Relaxed surfaces of Y3Rh2Sb3 (P21/m)

Miller indices refer to the conventional cell with roughly a = 7.8 Å, b = 4.5 Å, c = 11.2 Å, beta = 105.0°. A slab's termination, or an adsorbate's site, needn't be the most stable one. Unless it was free, the lattice is the bulk crystal's, which may come from another functional.

A (101) slab (8 Rh, 12 Sb and 12 Y atoms), relaxed in r2SCAN:
32
Lattice="4.4922 0 0 0 15.1106 0 0 0 24.7867" pbc="T T F"
Sb 1.123 5.007 7.555
Y 3.369 2.806 7.923
Sb 1.123 0.594 8.131
Y 1.123 7.993 8.194
Y 3.369 13.591 8.45
Rh 3.369 5.652 8.932
Rh 3.369 9.968 8.923
Sb 1.123 11.229 8.919
Rh 1.123 13.607 10.19
Sb 3.369 7.826 10.455
Sb 3.369 3.569 10.813
Rh 1.123 9.175 10.781
Y 1.123 5.664 10.871
Y 1.123 1.416 11.206
Y 3.369 11.31 11.352
Sb 3.369 14.408 11.511
Sb 1.123 10.309 13.276
Y 1.123 13.406 13.435
Y 3.369 8.19 13.58
Y 3.369 3.941 13.915
Rh 3.369 0.431 14.005
Sb 1.123 6.037 13.974
Sb 1.123 1.78 14.331
Rh 3.369 11.109 14.596
Rh 1.123 3.953 15.855
Sb 3.369 13.487 15.868
Rh 1.123 14.748 15.863
Y 1.123 11.125 16.337
Y 3.369 1.613 16.592
Sb 3.369 9.012 16.655
Y 1.123 6.8 16.864
Sb 3.369 4.598 17.231

A (11-3) slab (16 Rh, 24 Sb and 24 Y atoms), relaxed in r2SCAN:
64
Lattice="9.0087 0 0 -0.1763 14.8391 0 0 0 25.1757" pbc="T T F"
Sb 2.368 2.253 7.747
Sb 6.891 2.32 7.707
Y 0.142 0.088 8.105
Sb 2.239 12.832 8.099
Y 4.639 0.178 8.258
Y 2.389 5.243 8.307
Sb 6.732 12.764 8.3
Sb 6.803 8.521 8.361
Y 6.831 5.304 8.487
Y 4.466 10.719 8.519
Y 0.042 10.736 8.689
Rh 0.108 7.079 8.765
Rh 4.614 3.245 8.867
Rh 4.529 7.222 8.91
Sb 2.272 8.507 8.929
Rh 0.123 2.841 9.184
Rh 6.764 10.494 10.4
Sb 0.112 5.07 10.569
Sb 4.603 5.192 10.619
Y 6.735 2.745 10.895
Rh 2.303 6.602 10.851
Y 2.517 2.792 10.956
Sb 0.167 0.782 11.083
Y 8.558 8.128 11.146
Sb 4.6 0.491 11.296
Rh 2.086 9.604 11.339
Y 2.094 13.288 11.269
Y 6.858 13.391 11.34
Y 4.925 8.255 11.403
Sb 4.382 11.261 11.478
Sb -0.024 11.122 11.869
Rh 6.88 5.544 11.976
Rh 4.466 13.309 13.2
Sb 2.362 7.731 13.307
Sb 6.964 7.592 13.698
Y 4.488 5.462 13.836
Rh 0.251 9.249 13.836
Y 6.421 10.598 13.773
Sb 6.922 3.523 13.879
Y 0.243 5.564 13.906
Y 2.787 10.725 14.03
Sb 2.347 3.232 14.093
Y -0.004 1.221 14.219
Y 4.788 1.269 14.281
Rh 0.034 12.251 14.324
Sb 6.743 13.66 14.556
Sb 2.225 13.782 14.607
Rh 4.582 8.358 14.776
Rh 2.39 1.172 15.992
Sb 0.065 10.346 16.247
Rh 6.909 0.769 16.309
Rh 6.817 11.631 16.265
Rh 2.229 11.774 16.411
Y 2.295 8.117 16.487
Y 6.88 8.133 16.656
Y 4.514 13.549 16.689
Sb 4.543 10.331 16.814
Y 6.883 3.835 16.918
Sb 4.614 6.089 16.876
Y -0.052 13.61 16.869
Y 2.372 3.926 17.071
Sb 0.098 6.021 17.077
Sb 0.146 1.761 17.429
Sb 4.631 1.693 17.469

A (10-2) slab (12 Rh, 18 Sb and 18 Y atoms), relaxed in r2SCAN:
48
Lattice="4.4922 0 0 0 16.6742 0 0 0 28.8847" pbc="T T F"
Sb 3.369 4.094 7.603
Y 3.369 0.968 7.886
Y 1.123 6.344 7.903
Sb 3.369 14.633 8.165
Sb 3.369 8.278 8.542
Y 3.369 11.494 8.594
Rh 1.123 9.604 8.745
Rh 1.123 3.647 8.935
Sb 1.123 1.078 9.836
Rh 3.369 5.691 9.791
Y 1.123 14.51 10.301
Rh 3.369 16.479 10.478
Sb 1.123 11.452 10.646
Y 3.369 2.954 10.996
Y 1.123 8.347 11.135
Sb 1.123 5.226 11.158
Sb 3.369 14.897 12.66
Y 3.369 11.766 12.755
Y 1.123 0.48 12.868
Rh 1.123 3.654 13.331
Sb 3.369 8.713 13.308
Y 3.369 5.612 13.415
Sb 3.369 2.33 14.02
Rh 1.123 14.401 13.963
Sb 1.123 11.799 14.865
Rh 3.369 16.403 14.922
Y 1.123 8.517 15.47
Sb 1.123 5.416 15.577
Rh 3.369 10.475 15.554
Y 3.369 13.649 16.017
Y 1.123 2.363 16.129
Sb 1.123 15.907 16.225
Y 3.369 5.782 17.75
Sb 3.369 8.903 17.727
Y 1.123 11.175 17.889
Sb 3.369 2.677 18.239
Rh 1.123 14.325 18.406
Y 3.369 16.293 18.584
Sb 3.369 13.052 19.049
Rh 1.123 8.438 19.094
Rh 3.369 10.483 19.95
Rh 3.369 4.525 20.14
Y 1.123 2.636 20.291
Sb 1.123 5.851 20.343
Sb 1.123 16.171 20.72
Y 3.369 7.785 20.982
Y 1.123 13.161 20.999
Sb 1.123 10.036 21.282

A (102) slab (12 Rh, 18 Sb and 18 Y atoms), relaxed in r2SCAN:
48
Lattice="4.4922 0 0 0 21.3465 0 0 0 26.5734" pbc="T T F"
Y 1.123 4.121 7.87
Sb 3.369 2.245 8.043
Y 1.123 12.654 8.44
Sb 1.123 15.913 8.375
Sb 1.123 9.584 8.547
Rh 3.369 14.668 8.719
Y 1.123 0.399 9.375
Rh 1.123 18.407 9.444
Y 3.369 7.61 9.468
Rh 3.369 10.595 9.695
Sb 3.369 19.739 9.653
Sb 1.123 5.529 10.413
Y 3.369 16.714 10.571
Sb 3.369 13.025 10.691
Rh 1.123 14.42 10.719
Y 3.369 3.325 11.095
Y 1.123 11.062 11.602
Rh 3.369 0.102 11.812
Y 1.123 19.324 12.035
Sb 3.369 9.041 12.083
Sb 1.123 1.377 12.386
Rh 1.123 4.008 12.838
Sb 1.123 16.23 12.762
Y 1.123 7.12 13.082
Y 3.369 14.226 13.492
Rh 3.369 17.339 13.735
Sb 3.369 5.116 13.812
Sb 3.369 19.969 14.188
Y 3.369 2.022 14.539
Sb 1.123 12.305 14.491
Rh 1.123 21.245 14.761
Y 3.369 10.285 14.972
Y 1.123 18.022 15.478
Rh 3.369 6.926 15.854
Sb 1.123 8.322 15.882
Y 1.123 4.633 16.003
Sb 3.369 15.817 16.16
Sb 1.123 1.608 16.92
Rh 1.123 10.751 16.879
Rh 3.369 2.94 17.129
Y 1.123 13.737 17.105
Y 3.369 20.948 17.199
Rh 1.123 6.678 17.854
Sb 3.369 11.762 18.026
Y 3.369 8.693 18.134
Sb 3.369 5.433 18.199
Sb 1.123 19.101 18.53
Y 3.369 17.226 18.704
